Relaxed structures from a DFT study of the reaction O-Si(OEt)3* + H2O → O-Si(OH)(OEt)2* + EtOH (co-reactant's ligand exchange; following O-H* + Si(OEt)4 → O-Si(OEt)3* + EtOH; the grafted Si is bonded to one O of the surface) on amorphous SiO2 with 4.1 OH per nm²

They can include metastable forms and reference structures, such as a clean host or a free molecule. Learned potentials proposed many of the starting structures, and made any amorphous part.

A slab (C6H28O64Si30), relaxed in r2SCAN+rVV10 with the first 34 atoms held:
128
Lattice="12.0481 0 0 -0.1842 12.0409 0 0 0 27.5" pbc="T T F"
H 6.495 8.504 6
H 1.397 2.37 6.221
H 5.891 4.253 6.189
H 11.44 11.547 6.235
O 0.269 11.591 6.618
O 0.771 2.226 6.933
O 8.161 3.645 7.092
H 10.633 4.226 7.212
Si 6.606 3.958 7.436
Si 6.571 8.685 7.449
Si 0.771 0.764 7.654
O 7.192 10.182 7.743
H 2.94 4.14 7.884
Si 9.444 3.98 8.027
O 5.941 2.668 8.148
O 7.549 7.546 8.092
O 5.076 8.57 8.086
O 2.237 0.405 8.21
O 6.488 5.182 8.481
O 9.145 0.083 8.704
O 11.695 0.874 8.784
O 9.067 5.368 8.81
O 3.884 10.753 8.875
O 9.703 2.679 8.951
Si 7.654 6.183 8.968
Si 7.948 10.878 9
Si 3.326 0.06 9.347
Si 10.2 1.178 9.301
Si 4.285 9.267 9.312
O 8.806 9.659 9.647
O 2.968 8.441 9.835
O 6.863 11.426 10.101
O 5.329 9.28 10.562
O 2.308 11.819 10.685
Si 3.018 4.298 9.329
O 3.027 5.896 9.441
O 4.471 1.164 9.66
Si 5.365 2.514 9.667
O 4.385 3.746 9.989
O 1.81 3.611 10.168
O 7.32 6.422 10.534
Si 2.86 7.014 10.563
O 6.532 2.623 10.801
O 10.347 1.095 10.903
Si 9.199 9.473 11.215
O 1.42 6.765 11.266
O 10.68 10.007 11.505
O 11.731 3.266 11.551
O 4.146 7.019 11.565
Si 1.298 3.312 11.678
O 9.003 7.959 11.711
Si 7.109 11.49 11.703
O 9.04 3.18 11.784
Si 10.45 2.361 11.918
Si 4.965 8.393 11.905
O 7.964 0.862 12.034
Si 7.605 2.435 12.005
Si 7.658 7.081 11.964
Si 2.017 0.284 12.145
O 8.181 10.362 12.105
O 1.963 1.92 12.223
O 0.335 11.799 12.375
O 6.412 8 12.49
O 1.672 4.567 12.672
Si 1.168 6.125 12.74
O 5.868 11.319 12.726
O 3.962 9.242 12.838
Si 11.429 10.588 12.813
O 7.933 6.04 13.161
O 11.696 6.186 13.308
O 2.776 11.611 13.261
O 10.721 1.829 13.412
O 0.24 9.335 13.36
O 7.101 2.755 13.509
O 1.962 7.177 13.704
Si 3.374 10.26 13.947
O 10.377 11.235 13.893
Si 1.169 8.451 14.361
Si 5.961 11.265 14.375
Si 10.281 0.706 14.482
H 8.022 10.388 14.474
Si 8.24 6.442 14.722
O 9.681 7.218 14.723
O 8.722 0.95 14.797
Si 11.17 6.613 14.813
Si 7.356 1.856 14.864
O 2.286 9.492 14.884
O 7.148 10.263 14.862
O 4.586 10.644 14.928
O 6.207 0.72 14.954
H 7.003 8.285 15.15
H 3.589 1.023 15.403
O 7.095 7.349 15.382
O 0.132 7.765 15.405
H 1.551 3.445 15.512
O 8.399 5.085 15.607
O 11.105 0.901 15.838
H 9.333 4.913 15.843
O 11.091 5.322 15.776
O 1.63 1.192 15.91
H 11.94 4.797 15.899
H 7.558 3.699 16.058
H -0.137 10.358 16.091
O 7.267 2.769 16.169
O 1.277 4.11 16.158
C 2.988 0.884 16.301
H 2.852 11.87 16.583
Si 0.327 0.929 16.84
H 1.056 3.57 16.94
H 3.447 2.816 17.152
H 10.129 9.033 17.196
C 11.828 10.343 17.183
H 9.71 10.752 17.202
C 3.502 1.76 17.419
H 4.55 1.518 17.604
H 9.546 2.407 17.621
H 0.486 9.6 17.558
C 10.412 10.011 17.591
O 0.187 11.613 17.717
O 0.226 2.186 17.872
H 10.273 3.976 18.015
H 2.942 1.602 18.343
C 10.033 2.986 18.407
H 10.322 9.988 18.678
C 11.28 2.297 18.911
H 9.318 3.107 19.223
H 11.058 1.297 19.293
H 11.747 2.869 19.715

A slab (C6H28O64Si30), relaxed in r2SCAN+rVV10 with the first 34 atoms held:
128
Lattice="12.0481 0 0 -0.1842 12.0409 0 0 0 27.5" pbc="T T F"
H 6.495 8.504 6
H 1.397 2.37 6.221
H 5.891 4.253 6.189
H 11.44 11.547 6.236
O 0.269 11.59 6.618
O 0.771 2.226 6.933
O 8.161 3.645 7.092
H 10.634 4.226 7.212
Si 6.606 3.958 7.436
Si 6.571 8.685 7.449
Si 0.771 0.764 7.654
O 7.192 10.182 7.744
H 2.94 4.14 7.884
Si 9.444 3.98 8.027
O 5.941 2.668 8.148
O 7.549 7.546 8.092
O 5.076 8.57 8.086
O 2.237 0.405 8.21
O 6.488 5.182 8.481
O 9.145 0.083 8.704
O 11.695 0.874 8.784
O 9.067 5.368 8.81
O 3.884 10.753 8.875
O 9.703 2.679 8.951
Si 7.654 6.183 8.968
Si 7.948 10.878 9
Si 3.326 0.06 9.346
Si 10.2 1.178 9.301
Si 4.285 9.267 9.312
O 8.806 9.659 9.647
O 2.968 8.441 9.835
O 6.863 11.426 10.101
O 5.329 9.28 10.562
O 2.308 11.819 10.685
Si 3.019 4.303 9.327
O 3.031 5.899 9.459
O 4.471 1.163 9.658
Si 5.365 2.512 9.669
O 4.38 3.742 9.99
O 1.795 3.623 10.144
O 7.323 6.414 10.538
Si 2.854 7.022 10.574
O 6.522 2.616 10.815
O 10.352 1.101 10.902
Si 9.204 9.47 11.21
O 1.406 6.781 11.273
O 11.719 3.298 11.533
O 10.696 9.986 11.483
O 4.129 7.037 11.588
Si 1.287 3.323 11.654
O 9.015 7.952 11.7
Si 7.113 11.476 11.716
O 9.032 3.183 11.77
Si 10.448 2.378 11.903
Si 4.965 8.407 11.915
O 7.967 0.854 12.043
Si 7.606 2.424 12.01
Si 7.665 7.088 11.961
Si 2.003 0.294 12.132
O 8.19 10.352 12.091
O 1.947 1.926 12.176
O 0.331 11.788 12.349
O 6.412 7.994 12.487
O 1.685 4.572 12.648
Si 1.172 6.121 12.741
Si 11.427 10.58 12.792
O 5.883 11.305 12.757
O 3.982 9.264 12.865
O 7.964 6.069 13.176
O 2.759 11.631 13.251
O 10.73 1.855 13.397
O 11.709 6.137 13.354
O 0.215 9.321 13.375
O 7.132 2.75 13.525
O 1.958 7.175 13.711
Si 3.367 10.298 13.95
O 10.381 11.243 13.853
H 3.323 2.315 14.351
Si 1.17 8.456 14.364
Si 5.969 11.264 14.413
Si 10.325 0.706 14.453
Si 8.242 6.495 14.731
O 9.719 7.226 14.782
O 8.796 0.99 14.859
Si 7.41 1.863 14.885
Si 11.202 6.586 14.85
O 2.279 9.506 14.876
O 7.085 10.203 14.871
O 4.536 10.743 14.945
O 6.281 0.715 14.989
H 6.989 8.366 15.058
O 1.598 1.695 15.227
C 2.782 2.52 15.276
H 2.471 3.569 15.255
O 7.125 7.45 15.359
O 0.157 7.749 15.429
H 7.889 10.343 15.424
O 8.352 5.156 15.65
O 11.257 0.825 15.763
O 11.067 5.323 15.848
H 9.274 4.988 15.922
H 9.541 9.075 15.923
H 7.545 3.74 16.039
H 11.657 4.556 16.003
O 7.296 2.802 16.173
Si 0.491 1.599 16.398
H 4.553 2.853 16.432
O 9.234 9.88 16.364
H 10.011 10.446 16.418
H 3.976 1.193 16.483
C 3.654 2.235 16.476
H 0.103 10.486 16.495
O 0.1 3.118 16.881
H 2.251 11.563 17.069
H 3.134 2.454 17.411
C 0.464 10.449 17.526
O 0.958 0.819 17.735
H 9.555 3.158 17.658
H 0.965 9.49 17.663
C 1.426 11.586 17.788
C 11.635 3.393 18.21
H 11.659 10.497 18.206
H 11.616 4.48 18.298
H 10.285 1.715 18.367
C 10.259 2.805 18.413
H 1.853 11.506 18.789
H 0.299 2.996 18.937
H 9.877 3.091 19.394

A slab (C6H26O63Si30), relaxed in r2SCAN+rVV10 with the first 34 atoms held:
125
Lattice="12.0481 0 0 -0.1842 12.0409 0 0 0 27.5" pbc="T T F"
H 6.495 8.504 6
H 1.397 2.37 6.221
H 5.891 4.253 6.189
H 11.44 11.547 6.236
O 0.269 11.59 6.618
O 0.771 2.226 6.933
O 8.161 3.645 7.092
H 10.634 4.226 7.212
Si 6.606 3.958 7.436
Si 6.571 8.685 7.449
Si 0.771 0.764 7.654
O 7.192 10.182 7.744
H 2.94 4.14 7.884
Si 9.444 3.98 8.027
O 5.941 2.668 8.148
O 7.549 7.546 8.092
O 5.076 8.57 8.086
O 2.237 0.405 8.21
O 6.488 5.182 8.481
O 9.145 0.083 8.704
O 11.695 0.874 8.784
O 9.067 5.368 8.81
O 3.884 10.753 8.875
O 9.703 2.679 8.951
Si 7.654 6.183 8.968
Si 7.948 10.878 9
Si 3.326 0.06 9.346
Si 10.2 1.178 9.301
Si 4.285 9.267 9.312
O 8.806 9.659 9.647
O 2.968 8.441 9.835
O 6.863 11.426 10.101
O 5.329 9.28 10.562
O 2.308 11.819 10.685
Si 3.02 4.3 9.326
O 3.027 5.897 9.447
O 4.471 1.164 9.659
Si 5.364 2.514 9.668
O 4.385 3.748 9.989
O 1.808 3.607 10.148
O 7.324 6.416 10.536
Si 2.856 7.017 10.566
O 6.526 2.619 10.807
O 10.352 1.1 10.902
Si 9.194 9.477 11.22
O 1.411 6.769 11.267
O 11.733 3.29 11.531
O 10.672 10.008 11.533
O 4.137 7.026 11.574
O 9.038 3.192 11.748
Si 1.302 3.31 11.66
O 9.004 7.96 11.71
Si 7.105 11.495 11.705
Si 10.451 2.384 11.894
Si 4.966 8.396 11.91
O 7.964 0.865 12.043
Si 7.612 2.44 12.001
Si 7.662 7.081 11.964
Si 2.009 0.277 12.144
O 8.171 10.362 12.106
O 1.953 1.912 12.192
O 0.337 11.776 12.385
O 6.413 7.995 12.487
O 1.706 4.562 12.647
Si 1.184 6.111 12.738
O 5.858 11.329 12.723
Si 11.417 10.586 12.846
O 3.984 9.242 12.868
O 7.945 6.053 13.171
O 2.78 11.604 13.246
O 11.724 6.113 13.346
O 10.714 1.866 13.389
O 0.192 9.317 13.421
O 7.14 2.778 13.511
O 1.964 7.179 13.698
O 10.378 11.267 13.918
Si 3.37 10.268 13.957
H 3.469 1.926 14.427
Si 1.164 8.437 14.382
Si 5.949 11.292 14.373
Si 10.316 0.753 14.483
H 8.024 10.463 14.558
Si 8.249 6.473 14.727
O 9.724 7.181 14.743
O 8.765 0.992 14.842
Si 11.2 6.552 14.843
O 6.237 0.748 14.932
Si 7.388 1.881 14.87
O 2.282 9.487 14.887
O 7.128 10.283 14.867
O 4.566 10.698 14.942
H 7.049 8.363 15.116
H 2.66 3.274 15.231
O 1.679 1.454 15.271
C 2.907 2.211 15.317
O 7.129 7.428 15.359
O 0.174 7.691 15.439
O 8.343 5.129 15.642
O 11.223 0.983 15.785
O 11.055 5.272 15.822
H 9.265 4.952 15.912
H 11.666 4.52 15.975
H 7.53 3.734 16.057
O 7.254 2.799 16.168
Si 0.539 1.583 16.419
H 4.643 2.523 16.535
H 4.002 0.887 16.618
C 3.722 1.939 16.561
H 11.834 10.524 16.587
O 0.335 3.162 16.815
H 2.058 11.413 17.122
H 1.244 5.653 17.337
H 3.174 2.202 17.469
H 2.55 4.487 17.617
C 0.186 10.457 17.601
H 0.618 9.462 17.726
O 0.89 0.798 17.787
C 1.244 11.51 17.847
C 1.599 4.861 17.998
C 0.584 3.749 18.116
H 11.405 10.569 18.301
H 11.675 4.129 18.481
H 0.925 2.966 18.793
H 1.671 11.403 18.846
H 1.776 5.3 18.982

A slab (C4H22O63Si30), relaxed in r2SCAN+rVV10 with the first 34 atoms held:
119
Lattice="12.0481 0 0 -0.1842 12.0409 0 0 0 27.5" pbc="T T F"
H 6.495 8.504 6
H 1.397 2.37 6.221
H 5.891 4.253 6.189
H 11.44 11.547 6.235
O 0.269 11.591 6.618
O 0.771 2.226 6.933
O 8.161 3.645 7.092
H 10.633 4.226 7.212
Si 6.606 3.958 7.436
Si 6.571 8.685 7.449
Si 0.771 0.764 7.654
O 7.192 10.182 7.743
H 2.94 4.14 7.884
Si 9.444 3.98 8.027
O 5.941 2.668 8.148
O 7.549 7.546 8.092
O 5.076 8.57 8.086
O 2.237 0.405 8.21
O 6.488 5.182 8.481
O 9.145 0.083 8.704
O 11.695 0.874 8.784
O 9.067 5.368 8.81
O 3.884 10.753 8.875
O 9.703 2.679 8.951
Si 7.654 6.183 8.968
Si 7.948 10.878 9
Si 3.326 0.06 9.347
Si 10.2 1.178 9.301
Si 4.285 9.267 9.312
O 8.806 9.659 9.647
O 2.968 8.441 9.835
O 6.863 11.426 10.101
O 5.329 9.28 10.562
O 2.308 11.819 10.685
Si 3.008 4.295 9.329
O 2.989 5.889 9.476
O 4.47 1.167 9.663
Si 5.362 2.52 9.668
O 4.379 3.751 9.986
O 1.801 3.573 10.142
O 7.321 6.415 10.537
Si 2.841 7.026 10.584
O 6.527 2.642 10.807
O 10.36 1.097 10.9
Si 9.199 9.471 11.215
O 1.403 6.799 11.305
O 10.693 9.977 11.491
O 11.737 3.278 11.57
O 4.13 7.036 11.583
Si 1.306 3.308 11.663
O 8.997 7.96 11.711
Si 7.114 11.498 11.705
O 9.053 3.189 11.773
Si 10.457 2.361 11.915
Si 4.963 8.405 11.914
O 7.974 0.875 12.005
Si 7.617 2.445 11.994
Si 7.655 7.08 11.967
Si 2.012 0.277 12.14
O 8.19 10.372 12.104
O 1.953 1.911 12.217
O 0.339 11.771 12.367
O 6.409 8.001 12.488
O 1.725 4.568 12.627
O 5.881 11.356 12.744
Si 1.193 6.111 12.768
Si 11.456 10.538 12.798
O 3.983 9.271 12.858
O 7.938 6.052 13.174
O 0.272 9.284 13.333
O 2.764 11.628 13.272
O 10.718 1.802 13.401
O 11.744 6.096 13.4
O 7.146 2.754 13.515
O 1.991 7.154 13.74
O 10.409 11.176 13.883
Si 3.371 10.283 13.964
Si 10.311 0.643 14.449
Si 1.19 8.437 14.379
Si 5.948 11.307 14.398
H 1.112 2.525 14.593
H 8.013 10.461 14.586
O 8.737 0.845 14.743
Si 8.257 6.486 14.727
O 9.724 7.205 14.725
Si 7.432 1.829 14.841
Si 11.204 6.587 14.883
O 2.29 9.498 14.89
O 7.116 10.285 14.89
O 4.563 10.713 14.947
O 6.226 0.765 14.979
H 7.047 8.369 15.129
H 1.904 3.902 15.368
O 7.13 7.431 15.357
O 0.16 7.762 15.432
H 3.375 1.939 15.469
C 1.477 2.913 15.548
O 8.369 5.142 15.642
O 11.171 0.833 15.788
O 11.058 5.364 15.917
H 7.677 3.717 15.99
H 9.28 5.022 15.984
C 2.514 1.987 16.14
H 11.647 4.589 16.09
O 7.559 2.748 16.151
H 2.125 0.975 16.265
O 0.336 3.131 16.407
Si 11.428 1.926 16.982
H 0.187 10.778 17.022
H 2.849 2.346 17.113
H 9.195 2.518 17.05
O 10.061 2.611 17.48
C 0.381 10.841 18.094
O 0.178 1.192 18.171
H 1.45 10.997 18.245
H 0.103 9.887 18.547
H 10.56 11.819 18.567
C 11.636 11.969 18.717
H 11.811 12.023 19.792

A slab (C4H22O63Si30), relaxed in r2SCAN+rVV10 with the first 34 atoms held:
119
Lattice="12.0481 0 0 -0.1842 12.0409 0 0 0 27.5" pbc="T T F"
H 6.495 8.504 6
H 1.397 2.37 6.221
H 5.891 4.253 6.189
H 11.44 11.547 6.235
O 0.269 11.591 6.618
O 0.771 2.226 6.933
O 8.161 3.645 7.092
H 10.633 4.226 7.212
Si 6.606 3.958 7.436
Si 6.571 8.685 7.449
Si 0.771 0.764 7.654
O 7.192 10.182 7.743
H 2.94 4.14 7.884
Si 9.444 3.98 8.027
O 5.941 2.668 8.148
O 7.549 7.546 8.092
O 5.076 8.57 8.086
O 2.237 0.405 8.21
O 6.488 5.182 8.481
O 9.145 0.083 8.704
O 11.695 0.874 8.784
O 9.067 5.368 8.81
O 3.884 10.753 8.875
O 9.703 2.679 8.951
Si 7.654 6.183 8.968
Si 7.948 10.878 9
Si 3.326 0.06 9.347
Si 10.2 1.178 9.301
Si 4.285 9.267 9.312
O 8.806 9.659 9.647
O 2.968 8.441 9.835
O 6.863 11.426 10.101
O 5.329 9.28 10.562
O 2.308 11.819 10.685
Si 3.008 4.295 9.329
O 2.991 5.889 9.475
O 4.471 1.166 9.663
Si 5.363 2.519 9.668
O 4.379 3.75 9.986
O 1.801 3.575 10.142
O 7.32 6.415 10.537
Si 2.842 7.025 10.584
O 6.528 2.642 10.806
O 10.36 1.097 10.9
Si 9.198 9.471 11.215
O 1.404 6.798 11.303
O 10.692 9.979 11.491
O 11.737 3.276 11.571
O 4.13 7.036 11.583
Si 1.306 3.309 11.663
O 8.997 7.959 11.711
Si 7.114 11.497 11.705
O 9.054 3.187 11.776
Si 10.458 2.359 11.917
Si 4.963 8.405 11.914
O 7.974 0.874 12.006
Si 7.617 2.444 11.994
Si 7.655 7.08 11.967
Si 2.012 0.278 12.14
O 8.189 10.371 12.104
O 1.955 1.912 12.216
O 0.339 11.774 12.366
O 6.409 8.001 12.488
O 1.723 4.569 12.628
O 5.88 11.356 12.744
Si 1.192 6.112 12.767
Si 11.456 10.54 12.797
O 3.983 9.271 12.858
O 7.937 6.05 13.173
O 0.275 9.286 13.328
O 2.763 11.628 13.272
O 10.721 1.8 13.404
O 11.743 6.099 13.397
O 7.143 2.753 13.514
O 1.989 7.154 13.74
O 10.409 11.176 13.883
Si 3.371 10.283 13.964
Si 1.189 8.439 14.376
Si 5.948 11.306 14.397
Si 10.312 0.642 14.453
H 1.113 2.533 14.581
H 8.01 10.451 14.573
O 8.738 0.849 14.745
Si 8.256 6.483 14.725
O 9.721 7.207 14.722
Si 7.43 1.829 14.841
Si 11.202 6.591 14.879
O 2.289 9.499 14.889
O 7.115 10.282 14.887
O 4.562 10.713 14.947
O 6.226 0.763 14.98
H 7.043 8.364 15.132
H 1.927 3.883 15.381
O 7.127 7.425 15.358
O 0.157 7.767 15.428
H 3.354 1.889 15.466
C 1.478 2.901 15.544
O 8.373 5.138 15.638
O 11.169 0.829 15.796
O 11.057 5.368 15.914
H 7.677 3.72 15.986
H 9.284 5.02 15.981
C 2.491 1.947 16.132
O 7.551 2.751 16.149
H 11.647 4.594 16.082
H 2.08 0.941 16.242
O 0.332 3.132 16.393
Si 11.414 1.939 16.976
H 9.179 2.532 17.035
H 2.828 2.287 17.111
O 10.049 2.641 17.453
H 11.26 11.34 18.047
O 0.157 1.224 18.181
C 11.786 0.007 18.81
H 1.554 11.269 18.909
H 10.944 0.225 19.475
C 0.719 11.474 19.579
H 0.427 10.54 20.063
H 1.238 0.133 20.345

A slab (C4H22O63Si30), relaxed in r2SCAN+rVV10 with the first 34 atoms held:
119
Lattice="12.0481 0 0 -0.1842 12.0409 0 0 0 27.5" pbc="T T F"
H 6.495 8.504 6
H 1.397 2.37 6.221
H 5.891 4.253 6.189
H 11.44 11.547 6.235
O 0.269 11.591 6.618
O 0.771 2.226 6.933
O 8.161 3.645 7.092
H 10.633 4.226 7.212
Si 6.606 3.958 7.436
Si 6.571 8.685 7.449
Si 0.771 0.764 7.654
O 7.192 10.182 7.743
H 2.94 4.14 7.884
Si 9.444 3.98 8.027
O 5.941 2.668 8.148
O 7.549 7.546 8.092
O 5.076 8.57 8.086
O 2.237 0.405 8.21
O 6.488 5.182 8.481
O 9.145 0.083 8.704
O 11.695 0.874 8.784
O 9.067 5.368 8.81
O 3.884 10.753 8.875
O 9.703 2.679 8.951
Si 7.654 6.183 8.968
Si 7.948 10.878 9
Si 3.326 0.06 9.347
Si 10.2 1.178 9.301
Si 4.285 9.267 9.312
O 8.806 9.659 9.647
O 2.968 8.441 9.835
O 6.863 11.426 10.101
O 5.329 9.28 10.562
O 2.308 11.819 10.685
Si 3.012 4.298 9.33
O 3.005 5.893 9.466
O 4.47 1.165 9.662
Si 5.363 2.517 9.668
O 4.381 3.749 9.987
O 1.803 3.591 10.151
O 7.321 6.419 10.536
Si 2.848 7.023 10.579
O 6.526 2.63 10.809
O 10.353 1.097 10.901
Si 9.199 9.47 11.214
O 1.41 6.788 11.295
O 10.688 9.991 11.488
O 11.732 3.278 11.561
O 4.135 7.032 11.58
Si 1.301 3.314 11.668
O 9 7.959 11.714
Si 7.111 11.492 11.704
O 9.044 3.184 11.775
Si 10.452 2.364 11.914
Si 4.964 8.403 11.913
O 7.966 0.867 12.027
Si 7.611 2.439 12.003
Si 7.658 7.078 11.969
Si 2.012 0.282 12.139
O 8.186 10.367 12.104
O 1.953 1.917 12.216
O 0.335 11.787 12.367
O 6.41 7.997 12.492
O 1.706 4.569 12.645
O 5.871 11.332 12.731
Si 1.186 6.118 12.763
Si 11.445 10.557 12.796
O 3.973 9.265 12.85
O 7.943 6.04 13.166
O 0.266 9.305 13.325
O 2.765 11.631 13.27
O 10.717 1.812 13.401
O 11.731 6.127 13.377
O 7.133 2.755 13.52
O 1.98 7.167 13.732
O 10.39 11.195 13.875
Si 3.369 10.281 13.958
Si 1.179 8.452 14.368
Si 5.951 11.278 14.383
Si 10.304 0.661 14.455
H 8.003 10.384 14.488
H 1.353 2.448 14.697
Si 8.265 6.435 14.728
O 9.713 7.188 14.737
O 8.744 0.899 14.789
Si 7.399 1.834 14.854
Si 11.206 6.597 14.872
O 2.282 9.507 14.885
O 7.124 10.259 14.866
O 4.566 10.691 14.942
O 6.224 0.734 14.96
H 7.029 8.288 15.156
O 7.122 7.351 15.381
O 0.145 7.788 15.421
H 2.171 3.734 15.593
O 8.394 5.069 15.604
C 1.631 2.791 15.698
O 11.195 0.832 15.783
H 3.416 1.625 15.839
H 9.296 4.909 15.949
O 11.11 5.368 15.897
H 7.608 3.695 16.021
H 11.72 4.612 16.046
O 7.401 2.741 16.176
C 2.487 1.76 16.397
O 0.419 3.112 16.414
H 1.984 0.792 16.45
Si 11.379 1.997 16.92
H 9.147 2.543 17.064
O 10.047 2.894 17.099
H 2.733 2.077 17.411
H -0.142 11.305 17.825
H 9.459 11.766 17.967
O 11.911 1.279 18.259
C 11.515 11.952 18.617
C 10.055 11.652 18.877
H 9.94 10.621 19.218
H 0.062 11.781 19.515
H 9.839 0.277 19.642

A slab (C4H22O63Si30), relaxed in r2SCAN+rVV10 with the first 34 atoms held:
119
Lattice="12.0481 0 0 -0.1842 12.0409 0 0 0 27.5" pbc="T T F"
H 6.495 8.504 6
H 1.397 2.37 6.221
H 5.891 4.253 6.189
H 11.44 11.547 6.236
O 0.269 11.59 6.618
O 0.771 2.226 6.933
O 8.161 3.645 7.092
H 10.634 4.226 7.212
Si 6.606 3.958 7.436
Si 6.571 8.685 7.449
Si 0.771 0.764 7.654
O 7.192 10.182 7.744
H 2.94 4.14 7.884
Si 9.444 3.98 8.027
O 5.941 2.668 8.148
O 7.549 7.546 8.092
O 5.076 8.57 8.086
O 2.237 0.405 8.21
O 6.488 5.182 8.481
O 9.145 0.083 8.704
O 11.695 0.874 8.784
O 9.067 5.368 8.81
O 3.884 10.753 8.875
O 9.703 2.679 8.951
Si 7.654 6.183 8.968
Si 7.948 10.878 9
Si 3.326 0.06 9.346
Si 10.2 1.178 9.301
Si 4.285 9.267 9.312
O 8.806 9.659 9.647
O 2.968 8.441 9.835
O 6.863 11.426 10.101
O 5.329 9.28 10.562
O 2.308 11.819 10.685
Si 3.011 4.3 9.33
O 3.009 5.895 9.463
O 4.471 1.165 9.662
Si 5.362 2.518 9.668
O 4.38 3.749 9.987
O 1.802 3.601 10.156
O 7.322 6.419 10.536
Si 2.85 7.022 10.579
O 6.526 2.633 10.807
O 10.353 1.097 10.901
Si 9.198 9.472 11.215
O 1.414 6.782 11.297
O 10.686 9.994 11.493
O 11.731 3.28 11.558
O 4.136 7.033 11.581
Si 1.299 3.317 11.672
O 9.001 7.96 11.713
Si 7.111 11.494 11.704
O 9.045 3.187 11.771
Si 10.453 2.366 11.912
Si 4.965 8.403 11.914
O 7.966 0.869 12.024
Si 7.612 2.442 11.998
Si 7.659 7.079 11.968
Si 2.011 0.284 12.138
O 8.185 10.368 12.106
O 1.953 1.917 12.211
O 0.334 11.79 12.364
O 6.412 7.999 12.491
O 1.702 4.566 12.657
O 5.872 11.337 12.734
Si 1.186 6.117 12.767
Si 11.448 10.561 12.798
O 3.979 9.265 12.855
O 7.942 6.043 13.167
O 0.272 9.308 13.323
O 2.765 11.628 13.266
O 10.715 1.815 13.399
O 11.729 6.134 13.377
O 7.137 2.759 13.516
O 1.981 7.166 13.735
O 10.401 11.199 13.885
Si 3.37 10.283 13.958
Si 1.183 8.455 14.367
Si 5.95 11.287 14.385
Si 10.312 0.668 14.458
H 8.005 10.402 14.509
H 2.216 2.102 14.73
Si 8.262 6.449 14.727
O 9.71 7.204 14.732
O 8.746 0.895 14.784
Si 7.407 1.836 14.846
Si 11.201 6.608 14.868
O 2.286 9.507 14.886
O 7.122 10.269 14.874
O 4.566 10.7 14.943
O 6.226 0.744 14.961
H 7.025 8.304 15.145
O 7.119 7.368 15.375
O 0.145 7.794 15.419
O 8.393 5.09 15.614
O 11.192 0.854 15.79
C 2.443 1.964 15.787
H 3.529 1.95 15.905
O 11.098 5.384 15.899
H 7.624 3.706 16.009
H 9.298 4.942 15.958
H 2.06 0.992 16.107
H 11.715 4.631 16.051
O 7.431 2.748 16.167
H 2.243 4.049 16.295
O 0.413 3.172 16.429
C 1.845 3.082 16.607
Si 11.401 2.022 16.918
H 9.15 2.539 16.982
O 10.048 2.873 17.134
H 2.052 2.949 17.671
H -0.101 11.336 17.802
H 9.529 11.858 18.121
O -0.017 1.317 18.224
C 11.63 11.997 18.615
C 10.187 11.736 18.985
H 10.072 10.712 19.346
H 0.239 11.822 19.469
H 10.044 0.379 19.769

A slab (C4H22O63Si30), relaxed in r2SCAN+rVV10 with the first 34 atoms held:
119
Lattice="12.0481 0 0 -0.1842 12.0409 0 0 0 27.5" pbc="T T F"
H 6.495 8.504 6
H 1.397 2.37 6.221
H 5.891 4.253 6.189
H 11.44 11.547 6.236
O 0.269 11.59 6.618
O 0.771 2.226 6.933
O 8.161 3.645 7.092
H 10.634 4.226 7.212
Si 6.606 3.958 7.436
Si 6.571 8.685 7.449
Si 0.771 0.764 7.654
O 7.192 10.182 7.744
H 2.94 4.14 7.884
Si 9.444 3.98 8.027
O 5.941 2.668 8.148
O 7.549 7.546 8.092
O 5.076 8.57 8.086
O 2.237 0.405 8.21
O 6.488 5.182 8.481
O 9.145 0.083 8.704
O 11.695 0.874 8.784
O 9.067 5.368 8.81
O 3.884 10.753 8.875
O 9.703 2.679 8.951
Si 7.654 6.183 8.968
Si 7.948 10.878 9
Si 3.326 0.06 9.346
Si 10.2 1.178 9.301
Si 4.285 9.267 9.312
O 8.806 9.659 9.647
O 2.968 8.441 9.835
O 6.863 11.426 10.101
O 5.329 9.28 10.562
O 2.308 11.819 10.685
Si 3.003 4.304 9.334
O 3.003 5.898 9.485
O 4.474 1.165 9.664
Si 5.361 2.522 9.67
O 4.374 3.749 9.985
O 1.794 3.606 10.159
O 7.338 6.418 10.543
Si 2.841 7.03 10.596
O 6.522 2.656 10.818
O 10.368 1.095 10.896
Si 9.207 9.474 11.209
O 1.411 6.798 11.326
O 10.717 9.962 11.421
O 11.743 3.274 11.59
O 4.126 7.051 11.602
Si 1.31 3.323 11.684
O 9.008 7.968 11.735
Si 7.127 11.504 11.706
O 9.069 3.198 11.753
Si 10.464 2.355 11.914
Si 4.965 8.417 11.92
O 7.997 0.882 11.968
Si 7.638 2.449 11.979
Si 7.662 7.091 11.972
Si 2.012 0.302 12.13
O 8.203 10.379 12.098
O 1.98 1.93 12.208
O 0.325 11.817 12.311
O 6.415 8.011 12.482
O 1.716 4.574 12.66
Si 11.507 10.526 12.706
Si 1.177 6.113 12.79
O 5.902 11.402 12.767
O 4.011 9.295 12.879
O 7.926 6.072 13.198
O 0.4 9.309 13.183
O 2.743 11.638 13.267
O 10.688 1.77 13.396
O 11.713 6.133 13.385
O 7.222 2.73 13.526
O 1.975 7.143 13.78
O 10.45 11.09 13.814
Si 3.364 10.308 13.965
H 3.328 2.873 14.341
Si 1.184 8.47 14.336
Si 10.351 0.545 14.39
Si 5.938 11.369 14.42
O 8.763 0.682 14.688
Si 7.558 1.786 14.826
Si 8.142 6.512 14.759
Si 11.283 6.534 14.938
O 9.706 6.839 14.946
O 2.29 9.511 14.89
O 7.103 10.349 14.934
H 7.997 10.701 14.851
O 4.542 10.786 14.95
O 6.277 0.816 15.029
H 7.193 8.626 15.06
O 7.195 7.681 15.298
O 0.051 7.906 15.339
C 3.417 2.738 15.419
H 3.594 1.68 15.621
O 11.209 0.692 15.735
O 1.036 2.49 15.658
O 7.69 5.257 15.727
H 4.289 3.299 15.765
H 7.821 3.688 15.937
H 1.991 4.288 15.911
O 11.732 5.432 15.999
O 7.929 2.715 16.085
C 2.174 3.232 16.121
H 11.239 4.616 16.216
H 7.094 5.57 16.416
Si 11.868 1.931 16.564
H 9.783 2.841 16.722
O 10.723 3.083 16.76
H 2.269 3.118 17.207
H 2.005 0.445 17.293
H -0.033 10.81 17.415
O 0.312 1.427 18.016
C 1.328 0.419 18.156
C 0.531 11.086 18.307
H 1.316 10.342 18.458
H 1.909 0.688 19.041
H -0.142 11.061 19.164
